Relaxed structures from a DFT study of an adlayer of CH3 on Si/Ti-terminated C54-TiSi2(131) (axes a < b < c)

They can include metastable forms and reference structures, such as a clean host or a free molecule. Learned potentials proposed many of the starting structures, and made any amorphous part.

A slab (CH3Si48Ti24), relaxed in rev-vdW-DF2 with the first 36 atoms held:
76
Lattice="11.2998 0 0 -0.3276 9.7828 0 0 0 25" pbc="T T F"
Ti 2.534 0.134 6.02
Si -0.004 1.211 6
Si 8.731 2.317 6.04
Ti 6.192 3.394 6.02
Si 3.653 4.472 6
Si 1.088 5.578 6.04
Ti 9.849 6.655 6.02
Si 7.311 7.733 6
Si 4.746 8.839 6.04
Si 6.667 0.95 6.575
Si 4.103 2.057 6.615
Ti 1.564 3.134 6.596
Si 10.325 4.211 6.575
Si 7.76 5.317 6.615
Ti 5.221 6.395 6.596
Si 2.682 7.472 6.575
Si 0.117 8.578 6.615
Ti 8.879 9.656 6.596
Si 4.083 0.167 8.302
Si 1.518 1.274 8.342
Ti 10.279 2.351 8.322
Si 7.74 3.428 8.302
Si 5.175 4.535 8.342
Ti 2.636 5.612 8.322
Si 0.098 6.689 8.302
Si 8.832 7.796 8.342
Ti 6.294 8.873 8.322
Si 8.189 1.013 8.918
Ti 5.651 2.09 8.898
Si 3.112 3.168 8.878
Si 0.547 4.274 8.918
Ti 9.308 5.351 8.898
Si 6.769 6.428 8.878
Si 4.204 7.535 8.918
Ti 1.666 8.612 8.898
Si 10.427 9.69 8.878
Si 0.514 2.392 10.623
Ti 6.712 4.571 10.642
Si 4.179 5.66 10.621
Si 7.828 8.901 10.618
Si 5.59 0.258 10.679
Ti 3.042 1.329 10.676
Si 9.264 3.517 10.673
Si 1.619 6.78 10.685
Ti 10.361 7.847 10.679
Ti 9.727 1.042 11.205
Si 7.225 2.144 11.172
Ti 2.086 4.309 11.208
Si 10.888 5.404 11.176
Si 3.234 8.671 11.193
Si 0.949 0 11.272
Si 4.61 3.267 11.255
Si 8.258 6.51 11.325
Ti 5.743 7.568 11.304
Ti 7.127 0.308 12.873
Si 4.655 1.311 12.92
Ti 10.791 3.548 12.891
Si 8.325 4.53 12.896
Si 5.688 5.653 12.92
Ti 3.17 6.796 12.909
Si 0.695 7.812 12.909
Si 1.983 2.479 12.956
Si 9.314 9.01 12.973
Ti 6.217 3.249 13.438
Ti 2.528 0.019 13.454
Si 11.262 1.064 13.484
Si 8.758 2.1 13.529
Si 3.62 4.305 13.476
Si 1.085 5.4 13.51
Ti 9.873 6.529 13.454
Si 7.36 7.666 13.541
Si 4.666 8.724 13.521
H 8.761 6.298 15.315
C 7.902 7.031 15.285
H 7.09 6.452 15.751
H 8.167 7.886 15.923

A slab (CH3Si48Ti24), relaxed in rev-vdW-DF2 with the first 36 atoms held:
76
Lattice="11.2998 0 0 -0.3276 9.7828 0 0 0 25" pbc="T T F"
Ti 2.534 0.134 6.02
Si -0.004 1.211 6
Si 8.731 2.317 6.04
Ti 6.192 3.394 6.02
Si 3.653 4.472 6
Si 1.088 5.578 6.04
Ti 9.849 6.655 6.02
Si 7.311 7.733 6
Si 4.746 8.839 6.04
Si 6.667 0.95 6.575
Si 4.103 2.057 6.615
Ti 1.564 3.134 6.596
Si 10.325 4.211 6.575
Si 7.76 5.317 6.615
Ti 5.221 6.395 6.596
Si 2.682 7.472 6.575
Si 0.117 8.578 6.615
Ti 8.879 9.656 6.596
Si 4.083 0.167 8.302
Si 1.518 1.274 8.342
Ti 10.279 2.351 8.322
Si 7.74 3.428 8.302
Si 5.175 4.535 8.342
Ti 2.636 5.612 8.322
Si 0.098 6.689 8.302
Si 8.832 7.796 8.342
Ti 6.294 8.873 8.322
Si 8.189 1.013 8.918
Ti 5.651 2.09 8.898
Si 3.112 3.168 8.878
Si 0.547 4.274 8.918
Ti 9.308 5.351 8.898
Si 6.769 6.428 8.878
Si 4.204 7.535 8.918
Ti 1.666 8.612 8.898
Si 10.427 9.69 8.878
Si 0.514 2.388 10.632
Si 4.166 5.66 10.619
Si 7.841 8.933 10.628
Si 5.6 0.252 10.665
Ti 3.051 1.327 10.662
Si 9.249 3.531 10.688
Ti 6.698 4.599 10.692
Si 1.624 6.768 10.67
Ti 10.355 7.834 10.691
Si 7.189 2.148 11.155
Ti 2.092 4.301 11.206
Si 10.884 5.389 11.196
Ti 5.749 7.572 11.196
Si 3.247 8.664 11.173
Si 0.655 9.752 11.204
Ti 9.71 1.079 11.342
Si 4.589 3.275 11.277
Si 8.257 6.538 11.276
Ti 7.136 0.301 12.892
Si 4.679 1.28 12.886
Ti 10.789 3.508 12.923
Si 8.306 4.572 12.898
Ti 3.142 6.806 12.884
Si 0.699 7.784 12.915
Si 2.035 2.487 12.978
Si 5.62 5.753 12.965
Si 9.255 8.951 13.002
Si 0.15 0.898 13.3
Ti 6.168 3.281 13.409
Ti 2.251 9.757 13.425
Si 3.627 4.343 13.504
Si 1.101 5.355 13.509
Ti 9.863 6.525 13.45
Si 7.239 7.578 13.505
Si 4.775 8.623 13.518
Si 8.628 2.233 13.633
H 10.671 3.276 15.08
C 9.732 2.661 15.19
H 10.041 1.738 15.703
H 9.096 3.257 15.864

A slab (CH3Si48Ti24), relaxed in rev-vdW-DF2 with the first 36 atoms held:
76
Lattice="11.2998 0 0 -0.3276 9.7828 0 0 0 25" pbc="T T F"
Ti 2.534 0.134 6.02
Si -0.004 1.211 6
Si 8.731 2.317 6.04
Ti 6.192 3.394 6.02
Si 3.653 4.472 6
Si 1.088 5.578 6.04
Ti 9.849 6.655 6.02
Si 7.311 7.733 6
Si 4.746 8.839 6.04
Si 6.667 0.95 6.575
Si 4.103 2.057 6.615
Ti 1.564 3.134 6.596
Si 10.325 4.211 6.575
Si 7.76 5.317 6.615
Ti 5.221 6.395 6.596
Si 2.682 7.472 6.575
Si 0.117 8.578 6.615
Ti 8.879 9.656 6.596
Si 4.083 0.167 8.302
Si 1.518 1.274 8.342
Ti 10.279 2.351 8.322
Si 7.74 3.428 8.302
Si 5.175 4.535 8.342
Ti 2.636 5.612 8.322
Si 0.098 6.689 8.302
Si 8.832 7.796 8.342
Ti 6.294 8.873 8.322
Si 8.189 1.013 8.918
Ti 5.651 2.09 8.898
Si 3.112 3.168 8.878
Si 0.547 4.274 8.918
Ti 9.308 5.351 8.898
Si 6.769 6.428 8.878
Si 4.204 7.535 8.918
Ti 1.666 8.612 8.898
Si 10.427 9.69 8.878
Ti 3.055 1.31 10.643
Si 0.522 2.4 10.621
Si 4.171 5.64 10.618
Si 7.829 8.914 10.623
Si 5.606 0.256 10.673
Si 9.261 3.519 10.685
Ti 6.703 4.587 10.679
Si 1.605 6.78 10.68
Ti 10.356 7.851 10.677
Ti 9.728 1.048 11.207
Si 7.23 2.143 11.176
Si 10.877 5.41 11.193
Ti 5.743 7.564 11.205
Si 3.24 8.666 11.172
Si 0.952 0.005 11.255
Si 4.601 3.249 11.326
Ti 2.086 4.307 11.304
Si 8.264 6.522 11.272
Ti 7.134 0.287 12.89
Si 4.668 1.268 12.895
Si 2.029 2.39 12.918
Ti 10.812 3.536 12.91
Si 8.337 4.551 12.909
Ti 3.141 6.83 12.873
Si 0.67 7.833 12.92
Si 5.657 5.75 12.974
Si 9.298 9.002 12.958
Ti 2.232 9.771 13.437
Si 11.261 1.044 13.475
Si 8.728 2.138 13.51
Ti 6.215 3.268 13.454
Si 3.705 4.406 13.541
Si 1.01 5.463 13.521
Ti 9.843 6.54 13.454
Si 7.277 7.586 13.483
Si 4.774 8.621 13.529
H 5.109 3.035 15.315
C 4.247 3.766 15.282
H 3.438 3.183 15.747
H 4.508 4.622 15.921

A slab (CH3Si48Ti24), relaxed in rev-vdW-DF2 with the first 36 atoms held:
76
Lattice="11.2998 0 0 -0.3276 9.7828 0 0 0 25" pbc="T T F"
Ti 2.534 0.134 6.02
Si -0.004 1.211 6
Si 8.731 2.317 6.04
Ti 6.192 3.394 6.02
Si 3.653 4.472 6
Si 1.088 5.578 6.04
Ti 9.849 6.655 6.02
Si 7.311 7.733 6
Si 4.746 8.839 6.04
Si 6.667 0.95 6.575
Si 4.103 2.057 6.615
Ti 1.564 3.134 6.596
Si 10.325 4.211 6.575
Si 7.76 5.317 6.615
Ti 5.221 6.395 6.596
Si 2.682 7.472 6.575
Si 0.117 8.578 6.615
Ti 8.879 9.656 6.596
Si 4.083 0.167 8.302
Si 1.518 1.274 8.342
Ti 10.279 2.351 8.322
Si 7.74 3.428 8.302
Si 5.175 4.535 8.342
Ti 2.636 5.612 8.322
Si 0.098 6.689 8.302
Si 8.832 7.796 8.342
Ti 6.294 8.873 8.322
Si 8.189 1.013 8.918
Ti 5.651 2.09 8.898
Si 3.112 3.168 8.878
Si 0.547 4.274 8.918
Ti 9.308 5.351 8.898
Si 6.769 6.428 8.878
Si 4.204 7.535 8.918
Ti 1.666 8.612 8.898
Si 10.427 9.69 8.878
Si 0.529 2.405 10.625
Si 4.168 5.645 10.629
Si 7.823 8.92 10.623
Si 5.598 0.251 10.678
Ti 3.046 1.323 10.686
Si 9.254 3.511 10.672
Ti 6.707 4.579 10.673
Si 1.606 6.787 10.69
Ti 10.352 7.865 10.684
Ti 9.735 1.05 11.199
Si 7.237 2.127 11.165
Si 4.646 3.221 11.206
Si 10.861 5.409 11.153
Ti 5.741 7.563 11.2
Si 3.233 8.655 11.191
Si 0.956 0.008 11.255
Ti 2.097 4.318 11.323
Si 8.253 6.532 11.267
Ti 7.12 0.281 12.896
Si 4.673 1.304 12.923
Ti 10.778 3.513 12.878
Si 8.339 4.55 12.877
Si 5.652 5.698 12.919
Ti 3.13 6.763 12.93
Si 2.027 2.442 12.998
Si 0.638 7.902 12.977
Si 9.273 9.028 12.97
Si 0.86 5.508 13.346
Ti 6.248 3.236 13.408
Ti 9.805 6.564 13.436
Ti 2.568 0.006 13.455
Si -0.032 1.053 13.488
Si 8.761 2.092 13.52
Si 7.258 7.571 13.468
Si 4.749 8.621 13.486
Si 3.758 4.263 13.574
H 3.034 6.365 15.078
C 3.283 5.267 15.176
H 2.422 4.816 15.693
H 4.162 5.254 15.84

A slab (CH3Si48Ti24), relaxed in rev-vdW-DF2 with the first 36 atoms held:
76
Lattice="11.2998 0 0 -0.3276 9.7828 0 0 0 25" pbc="T T F"
Ti 2.534 0.134 6.02
Si -0.004 1.211 6
Si 8.731 2.317 6.04
Ti 6.192 3.394 6.02
Si 3.653 4.472 6
Si 1.088 5.578 6.04
Ti 9.849 6.655 6.02
Si 7.311 7.733 6
Si 4.746 8.839 6.04
Si 6.667 0.95 6.575
Si 4.103 2.057 6.615
Ti 1.564 3.134 6.596
Si 10.325 4.211 6.575
Si 7.76 5.317 6.615
Ti 5.221 6.395 6.596
Si 2.682 7.472 6.575
Si 0.117 8.578 6.615
Ti 8.879 9.656 6.596
Si 4.083 0.167 8.302
Si 1.518 1.274 8.342
Ti 10.279 2.351 8.322
Si 7.74 3.428 8.302
Si 5.175 4.535 8.342
Ti 2.636 5.612 8.322
Si 0.098 6.689 8.302
Si 8.832 7.796 8.342
Ti 6.294 8.873 8.322
Si 8.189 1.013 8.918
Ti 5.651 2.09 8.898
Si 3.112 3.168 8.878
Si 0.547 4.274 8.918
Ti 9.308 5.351 8.898
Si 6.769 6.428 8.878
Si 4.204 7.535 8.918
Ti 1.666 8.612 8.898
Si 10.427 9.69 8.878
Si 0.514 2.384 10.615
Si 4.172 5.657 10.626
Si 7.836 8.908 10.622
Si 5.599 0.254 10.677
Ti 3.046 1.325 10.668
Si 9.263 3.523 10.683
Ti 6.701 4.593 10.694
Si 1.619 6.779 10.68
Ti 10.368 7.848 10.675
Si 7.198 2.151 11.172
Ti 2.085 4.304 11.213
Si 10.886 5.407 11.182
Ti 5.747 7.567 11.214
Si 3.242 8.667 11.178
Si 0.946 0.008 11.302
Ti 9.721 1.038 11.251
Si 4.598 3.264 11.263
Si 8.274 6.525 11.266
Ti 7.142 0.272 12.872
Si 4.663 1.294 12.881
Si 1.983 2.461 12.949
Ti 10.814 3.55 12.883
Ti 3.155 6.809 12.896
Si 0.706 7.805 12.904
Si 8.31 4.591 12.989
Si 5.624 5.742 12.972
Si 9.334 8.961 12.96
Ti 2.559 0.002 13.448
Si 8.714 2.221 13.358
Ti 6.188 3.273 13.435
Si 0.015 1.066 13.529
Si 3.632 4.313 13.477
Si 1.107 5.383 13.525
Ti 9.888 6.518 13.451
Si 7.309 7.565 13.475
Si 4.749 8.659 13.506
C 7.72 1.585 14.937
H 7.231 0.573 14.987
H 6.957 2.311 15.33
H 8.48 1.55 15.733

A slab (C3H9Si48Ti24), relaxed in rev-vdW-DF2 with the first 36 atoms held:
84
Lattice="11.2998 0 0 -0.3276 9.7828 0 0 0 25" pbc="T T F"
Ti 2.534 0.134 6.02
Si -0.004 1.211 6
Si 8.731 2.317 6.04
Ti 6.192 3.394 6.02
Si 3.653 4.472 6
Si 1.088 5.578 6.04
Ti 9.849 6.655 6.02
Si 7.311 7.733 6
Si 4.746 8.839 6.04
Si 6.667 0.95 6.575
Si 4.103 2.057 6.615
Ti 1.564 3.134 6.596
Si 10.325 4.211 6.575
Si 7.76 5.317 6.615
Ti 5.221 6.395 6.596
Si 2.682 7.472 6.575
Si 0.117 8.578 6.615
Ti 8.879 9.656 6.596
Si 4.083 0.167 8.302
Si 1.518 1.274 8.342
Ti 10.279 2.351 8.322
Si 7.74 3.428 8.302
Si 5.175 4.535 8.342
Ti 2.636 5.612 8.322
Si 0.098 6.689 8.302
Si 8.832 7.796 8.342
Ti 6.294 8.873 8.322
Si 8.189 1.013 8.918
Ti 5.651 2.09 8.898
Si 3.112 3.168 8.878
Si 0.547 4.274 8.918
Ti 9.308 5.351 8.898
Si 6.769 6.428 8.878
Si 4.204 7.535 8.918
Ti 1.666 8.612 8.898
Si 10.427 9.69 8.878
Ti 3.05 1.309 10.638
Si 0.523 2.388 10.614
Ti 6.707 4.57 10.637
Si 4.18 5.649 10.614
Ti 10.364 7.831 10.638
Si 7.838 8.91 10.615
Si 5.594 0.253 10.671
Si 9.251 3.514 10.671
Si 1.609 6.775 10.671
Si 7.217 2.14 11.176
Si 10.874 5.401 11.176
Si 3.231 8.662 11.176
Ti 9.726 1.053 11.287
Si 4.604 3.248 11.289
Ti 2.084 4.314 11.287
Si 8.262 6.509 11.289
Ti 5.741 7.574 11.287
Si 0.619 9.77 11.289
Ti 7.146 0.295 12.878
Si 4.637 1.297 12.912
Si 2.053 2.426 12.934
Ti 10.803 3.555 12.878
Si 8.294 4.558 12.913
Si 5.71 5.686 12.932
Ti 3.161 6.816 12.879
Si 0.652 7.819 12.912
Si 9.367 8.948 12.934
Si 8.659 2.2 13.524
Ti 6.194 3.259 13.453
Si 1.015 5.46 13.524
Ti 9.852 6.521 13.452
Si 4.673 8.722 13.524
Ti 2.21 9.781 13.453
Si 0.055 1.135 13.55
Si 3.713 4.396 13.551
Si 7.369 7.658 13.55
C 0.609 0.518 15.303
C 4.267 3.779 15.303
C 7.92 7.04 15.303
H 5.155 3.082 15.353
H 8.813 6.349 15.354
H 1.17 9.604 15.354
H 3.47 3.174 15.762
H 7.127 6.429 15.76
H 10.784 9.696 15.761
H 0.836 1.386 15.939
H 4.495 4.647 15.939
H 8.141 7.908 15.94

A slab (C3H9Si48Ti24), relaxed in rev-vdW-DF2 with the first 36 atoms held:
84
Lattice="11.2998 0 0 -0.3276 9.7828 0 0 0 25" pbc="T T F"
Ti 2.534 0.134 6.02
Si -0.004 1.211 6
Si 8.731 2.317 6.04
Ti 6.192 3.394 6.02
Si 3.653 4.472 6
Si 1.088 5.578 6.04
Ti 9.849 6.655 6.02
Si 7.311 7.733 6
Si 4.746 8.839 6.04
Si 6.667 0.95 6.575
Si 4.103 2.057 6.615
Ti 1.564 3.134 6.596
Si 10.325 4.211 6.575
Si 7.76 5.317 6.615
Ti 5.221 6.395 6.596
Si 2.682 7.472 6.575
Si 0.117 8.578 6.615
Ti 8.879 9.656 6.596
Si 4.083 0.167 8.302
Si 1.518 1.274 8.342
Ti 10.279 2.351 8.322
Si 7.74 3.428 8.302
Si 5.175 4.535 8.342
Ti 2.636 5.612 8.322
Si 0.098 6.689 8.302
Si 8.832 7.796 8.342
Ti 6.294 8.873 8.322
Si 8.189 1.013 8.918
Ti 5.651 2.09 8.898
Si 3.112 3.168 8.878
Si 0.547 4.274 8.918
Ti 9.308 5.351 8.898
Si 6.769 6.428 8.878
Si 4.204 7.535 8.918
Ti 1.666 8.612 8.898
Si 10.427 9.69 8.878
Ti 3.05 1.309 10.638
Si 0.523 2.388 10.614
Ti 6.707 4.57 10.638
Si 4.18 5.649 10.614
Ti 10.365 7.83 10.638
Si 7.838 8.91 10.614
Si 5.594 0.253 10.671
Si 9.251 3.514 10.671
Si 1.609 6.774 10.67
Si 7.217 2.14 11.176
Si 10.874 5.4 11.176
Si 3.231 8.661 11.176
Ti 9.727 1.052 11.288
Si 4.605 3.247 11.289
Ti 2.084 4.313 11.288
Si 8.262 6.508 11.289
Ti 5.742 7.574 11.288
Si 0.62 9.769 11.288
Ti 7.146 0.294 12.878
Si 4.638 1.297 12.913
Si 2.054 2.425 12.933
Ti 10.803 3.555 12.879
Si 8.295 4.559 12.913
Si 5.711 5.686 12.933
Ti 3.161 6.816 12.878
Si 0.652 7.819 12.912
Si 9.368 8.947 12.933
Si 0.055 1.135 13.549
Si 8.657 2.2 13.524
Ti 6.195 3.259 13.452
Si 3.712 4.396 13.55
Si 1.015 5.461 13.524
Ti 9.853 6.52 13.452
Si 7.369 7.656 13.55
Si 4.673 8.721 13.525
Ti 2.21 9.781 13.452
C 0.61 0.516 15.3
C 4.265 3.777 15.302
C 7.923 7.039 15.302
H 1.167 9.599 15.349
H 5.157 3.085 15.351
H 8.823 6.357 15.355
H 3.472 3.167 15.759
H 7.134 6.421 15.756
H 10.784 9.696 15.76
H 0.84 1.384 15.935
H 4.488 4.646 15.939
H 8.136 7.908 15.941

A slab (C3H9Si48Ti24), relaxed in rev-vdW-DF2 with the first 36 atoms held:
84
Lattice="11.2998 0 0 -0.3276 9.7828 0 0 0 25" pbc="T T F"
Ti 2.534 0.134 6.02
Si -0.004 1.211 6
Si 8.731 2.317 6.04
Ti 6.192 3.394 6.02
Si 3.653 4.472 6
Si 1.088 5.578 6.04
Ti 9.849 6.655 6.02
Si 7.311 7.733 6
Si 4.746 8.839 6.04
Si 6.667 0.95 6.575
Si 4.103 2.057 6.615
Ti 1.564 3.134 6.596
Si 10.325 4.211 6.575
Si 7.76 5.317 6.615
Ti 5.221 6.395 6.596
Si 2.682 7.472 6.575
Si 0.117 8.578 6.615
Ti 8.879 9.656 6.596
Si 4.083 0.167 8.302
Si 1.518 1.274 8.342
Ti 10.279 2.351 8.322
Si 7.74 3.428 8.302
Si 5.175 4.535 8.342
Ti 2.636 5.612 8.322
Si 0.098 6.689 8.302
Si 8.832 7.796 8.342
Ti 6.294 8.873 8.322
Si 8.189 1.013 8.918
Ti 5.651 2.09 8.898
Si 3.112 3.168 8.878
Si 0.547 4.274 8.918
Ti 9.308 5.351 8.898
Si 6.769 6.428 8.878
Si 4.204 7.535 8.918
Ti 1.666 8.612 8.898
Si 10.427 9.69 8.878
Ti 3.05 1.309 10.638
Si 0.522 2.388 10.614
Ti 6.707 4.569 10.638
Si 4.18 5.649 10.615
Ti 10.365 7.831 10.638
Si 7.837 8.91 10.615
Si 5.594 0.253 10.671
Si 9.251 3.513 10.67
Si 1.609 6.775 10.671
Si 7.216 2.14 11.176
Si 10.874 5.401 11.175
Si 3.232 8.662 11.177
Ti 9.727 1.052 11.287
Si 4.604 3.248 11.289
Ti 2.084 4.313 11.288
Si 8.262 6.508 11.289
Ti 5.742 7.574 11.287
Si 0.62 9.77 11.288
Ti 7.146 0.295 12.878
Si 4.637 1.296 12.913
Si 2.053 2.425 12.932
Ti 10.803 3.555 12.878
Si 8.295 4.558 12.913
Si 5.711 5.687 12.933
Ti 3.161 6.816 12.879
Si 0.652 7.82 12.912
Si 9.367 8.947 12.934
Si 0.052 1.135 13.55
Si 8.66 2.199 13.524
Ti 6.195 3.26 13.453
Si 3.711 4.396 13.55
Si 1.014 5.462 13.524
Ti 9.852 6.519 13.451
Si 7.367 7.656 13.547
Si 4.673 8.722 13.526
Ti 2.21 9.781 13.452
C 0.607 0.52 15.302
H 5.154 3.081 15.35
C 4.264 3.776 15.301
C 7.918 7.038 15.3
H 8.807 6.343 15.352
H 1.173 9.614 15.354
H 3.469 3.169 15.759
H 7.121 6.432 15.757
H 10.786 9.692 15.76
H 0.827 1.39 15.938
H 4.489 4.644 15.938
H 8.142 7.906 15.937

A slab (C3H9Si48Ti24), relaxed in rev-vdW-DF2 with the first 36 atoms held:
84
Lattice="11.2998 0 0 -0.3276 9.7828 0 0 0 25" pbc="T T F"
Ti 2.534 0.134 6.02
Si -0.004 1.211 6
Si 8.731 2.317 6.04
Ti 6.192 3.394 6.02
Si 3.653 4.472 6
Si 1.088 5.578 6.04
Ti 9.849 6.655 6.02
Si 7.311 7.733 6
Si 4.746 8.839 6.04
Si 6.667 0.95 6.575
Si 4.103 2.057 6.615
Ti 1.564 3.134 6.596
Si 10.325 4.211 6.575
Si 7.76 5.317 6.615
Ti 5.221 6.395 6.596
Si 2.682 7.472 6.575
Si 0.117 8.578 6.615
Ti 8.879 9.656 6.596
Si 4.083 0.167 8.302
Si 1.518 1.274 8.342
Ti 10.279 2.351 8.322
Si 7.74 3.428 8.302
Si 5.175 4.535 8.342
Ti 2.636 5.612 8.322
Si 0.098 6.689 8.302
Si 8.832 7.796 8.342
Ti 6.294 8.873 8.322
Si 8.189 1.013 8.918
Ti 5.651 2.09 8.898
Si 3.112 3.168 8.878
Si 0.547 4.274 8.918
Ti 9.308 5.351 8.898
Si 6.769 6.428 8.878
Si 4.204 7.535 8.918
Ti 1.666 8.612 8.898
Si 10.427 9.69 8.878
Si 0.527 2.4 10.625
Ti 6.714 4.568 10.617
Si 4.18 5.659 10.626
Si 7.829 8.918 10.613
Si 5.596 0.245 10.668
Ti 3.039 1.309 10.681
Si 9.249 3.507 10.655
Si 1.606 6.787 10.683
Ti 10.362 7.839 10.655
Si 10.847 5.397 11.139
Si 7.214 2.138 11.17
Si 4.635 3.236 11.186
Si 3.232 8.648 11.202
Ti 9.727 1.055 11.271
Ti 2.067 4.347 11.327
Si 8.243 6.521 11.291
Ti 5.746 7.572 11.296
Si 0.609 9.781 11.296
Ti 7.136 0.3 12.885
Si 4.652 1.295 12.928
Ti 10.781 3.58 12.876
Si 8.304 4.54 12.879
Si 5.778 5.679 12.931
Ti 3.161 6.758 12.932
Si 0.643 7.835 12.888
Si 9.358 8.966 12.937
Si 1.964 2.463 12.998
Si 3.8 4.185 13.292
Ti 6.217 3.236 13.419
Ti 9.831 6.532 13.404
Ti 2.523 0.023 13.463
Si 8.695 2.168 13.541
Si 4.647 8.715 13.507
Si 0.004 1.141 13.574
Si 0.978 5.506 13.62
Si 7.372 7.682 13.556
H 3.01 6.558 15.091
C 2.07 5.942 15.188
C 0.567 0.521 15.322
H 8.829 6.279 15.29
C 7.969 7.017 15.276
H 1.135 9.615 15.355
H 2.371 5.021 15.71
H 7.168 6.436 15.758
H 1.419 6.54 15.847
H 10.751 9.687 15.778
H 8.248 7.872 15.909
H 0.793 1.384 15.965

A slab (C6H18Si48Ti24), relaxed in rev-vdW-DF2 with the first 36 atoms held:
96
Lattice="11.2998 0 0 -0.3276 9.7828 0 0 0 25" pbc="T T F"
Ti 2.534 0.134 6.02
Si -0.004 1.211 6
Si 8.731 2.317 6.04
Ti 6.192 3.394 6.02
Si 3.653 4.472 6
Si 1.088 5.578 6.04
Ti 9.849 6.655 6.02
Si 7.311 7.733 6
Si 4.746 8.839 6.04
Si 6.667 0.95 6.575
Si 4.103 2.057 6.615
Ti 1.564 3.134 6.596
Si 10.325 4.211 6.575
Si 7.76 5.317 6.615
Ti 5.221 6.395 6.596
Si 2.682 7.472 6.575
Si 0.117 8.578 6.615
Ti 8.879 9.656 6.596
Si 4.083 0.167 8.302
Si 1.518 1.274 8.342
Ti 10.279 2.351 8.322
Si 7.74 3.428 8.302
Si 5.175 4.535 8.342
Ti 2.636 5.612 8.322
Si 0.098 6.689 8.302
Si 8.832 7.796 8.342
Ti 6.294 8.873 8.322
Si 8.189 1.013 8.918
Ti 5.651 2.09 8.898
Si 3.112 3.168 8.878
Si 0.547 4.274 8.918
Ti 9.308 5.351 8.898
Si 6.769 6.428 8.878
Si 4.204 7.535 8.918
Ti 1.666 8.612 8.898
Si 10.427 9.69 8.878
Ti 3.036 1.294 10.629
Si 0.515 2.42 10.628
Ti 6.693 4.555 10.629
Si 4.173 5.681 10.628
Ti 10.351 7.816 10.629
Si 7.83 8.942 10.628
Si 5.577 0.245 10.652
Si 9.235 3.506 10.652
Si 1.592 6.767 10.652
Si 7.181 2.112 11.153
Si 10.838 5.373 11.153
Si 3.196 8.634 11.153
Si 4.569 3.258 11.256
Si 8.226 6.519 11.256
Si 0.584 9.78 11.255
Ti 9.711 1.106 11.395
Ti 2.068 4.366 11.395
Ti 5.725 7.627 11.395
Si 4.584 1.305 12.847
Si 8.242 4.566 12.846
Si 0.599 7.827 12.847
Ti 7.128 0.291 12.932
Si 2.077 2.421 12.942
Ti 10.785 3.552 12.932
Si 5.734 5.682 12.941
Ti 3.143 6.813 12.932
Si 9.392 8.943 12.942
Ti 6.162 3.253 13.376
Ti 9.819 6.513 13.376
Ti 2.177 9.775 13.376
Si 0.143 1.075 13.467
Si 3.801 4.336 13.467
Si 7.458 7.597 13.467
Si 8.6 2.28 13.65
Si 0.957 5.541 13.649
Si 4.615 8.802 13.65
H 6.881 0.17 15.11
H 10.538 3.431 15.11
H 2.894 6.693 15.11
C 0.673 0.489 15.246
C 9.576 2.852 15.244
C 4.331 3.75 15.246
C 1.933 6.112 15.243
C 7.988 7.01 15.246
C 5.592 9.374 15.244
H 5.225 3.059 15.308
H 8.882 6.319 15.308
H 1.242 9.584 15.308
H 3.538 3.139 15.707
H 7.196 6.398 15.707
H 10.855 9.659 15.707
H 5.257 0.275 15.8
H 8.914 3.536 15.799
H 1.269 6.795 15.799
H 0.9 1.362 15.877
H 9.83 1.995 15.884
H 4.558 4.622 15.877
H 2.187 5.255 15.883
H 8.216 7.882 15.877
H 5.845 8.517 15.884

A slab (C6H18Si48Ti24), relaxed in rev-vdW-DF2 with the first 36 atoms held:
96
Lattice="11.2998 0 0 -0.3276 9.7828 0 0 0 25" pbc="T T F"
Ti 2.534 0.134 6.02
Si -0.004 1.211 6
Si 8.731 2.317 6.04
Ti 6.192 3.394 6.02
Si 3.653 4.472 6
Si 1.088 5.578 6.04
Ti 9.849 6.655 6.02
Si 7.311 7.733 6
Si 4.746 8.839 6.04
Si 6.667 0.95 6.575
Si 4.103 2.057 6.615
Ti 1.564 3.134 6.596
Si 10.325 4.211 6.575
Si 7.76 5.317 6.615
Ti 5.221 6.395 6.596
Si 2.682 7.472 6.575
Si 0.117 8.578 6.615
Ti 8.879 9.656 6.596
Si 4.083 0.167 8.302
Si 1.518 1.274 8.342
Ti 10.279 2.351 8.322
Si 7.74 3.428 8.302
Si 5.175 4.535 8.342
Ti 2.636 5.612 8.322
Si 0.098 6.689 8.302
Si 8.832 7.796 8.342
Ti 6.294 8.873 8.322
Si 8.189 1.013 8.918
Ti 5.651 2.09 8.898
Si 3.112 3.168 8.878
Si 0.547 4.274 8.918
Ti 9.308 5.351 8.898
Si 6.769 6.428 8.878
Si 4.204 7.535 8.918
Ti 1.666 8.612 8.898
Si 10.427 9.69 8.878
Ti 3.057 1.314 10.645
Si 0.53 2.383 10.607
Ti 6.715 4.575 10.645
Si 4.188 5.645 10.607
Ti 10.372 7.837 10.645
Si 7.845 8.906 10.607
Si 5.599 0.249 10.668
Si 9.257 3.51 10.669
Si 1.614 6.771 10.669
Si 7.186 2.15 11.162
Si 10.843 5.41 11.162
Si 3.201 8.671 11.162
Ti 9.722 1.048 11.312
Si 4.615 3.243 11.265
Ti 2.079 4.309 11.312
Si 8.272 6.504 11.265
Ti 5.737 7.57 11.312
Si 0.63 9.765 11.266
Ti 7.186 0.317 12.841
Ti 10.844 3.578 12.841
Ti 3.202 6.839 12.842
Si 2.071 2.407 12.922
Si 5.726 5.668 12.92
Si 9.385 8.929 12.922
Si 4.603 1.356 12.971
Si 8.261 4.618 12.971
Si 0.618 7.878 12.971
Si 8.707 2.294 13.381
Si 1.065 5.554 13.382
Si 4.723 8.815 13.381
Si 0.073 1.152 13.511
Ti 6.199 3.258 13.458
Si 3.73 4.412 13.51
Ti 9.856 6.519 13.459
Si 7.387 7.674 13.51
Ti 2.214 9.779 13.459
H 7.26 0.558 14.918
C 7.751 1.582 14.947
H 10.916 3.82 14.919
C 0.106 4.844 14.946
H 3.276 7.079 14.918
C 3.768 8.103 14.947
C 0.481 0.627 15.329
C 4.137 3.888 15.329
C 7.79 7.15 15.33
H 6.976 2.275 15.367
H 5.063 3.26 15.435
H 10.629 5.536 15.365
H 8.716 6.521 15.437
H 2.993 8.796 15.369
H 1.079 9.78 15.435
H 3.347 3.245 15.75
H 6.999 6.508 15.749
H 8.495 1.493 15.755
H 0.848 4.758 15.757
H 4.512 8.013 15.755
H 10.664 9.768 15.75
H 0.634 1.518 15.958
H 4.288 4.78 15.958
H 7.941 8.041 15.959
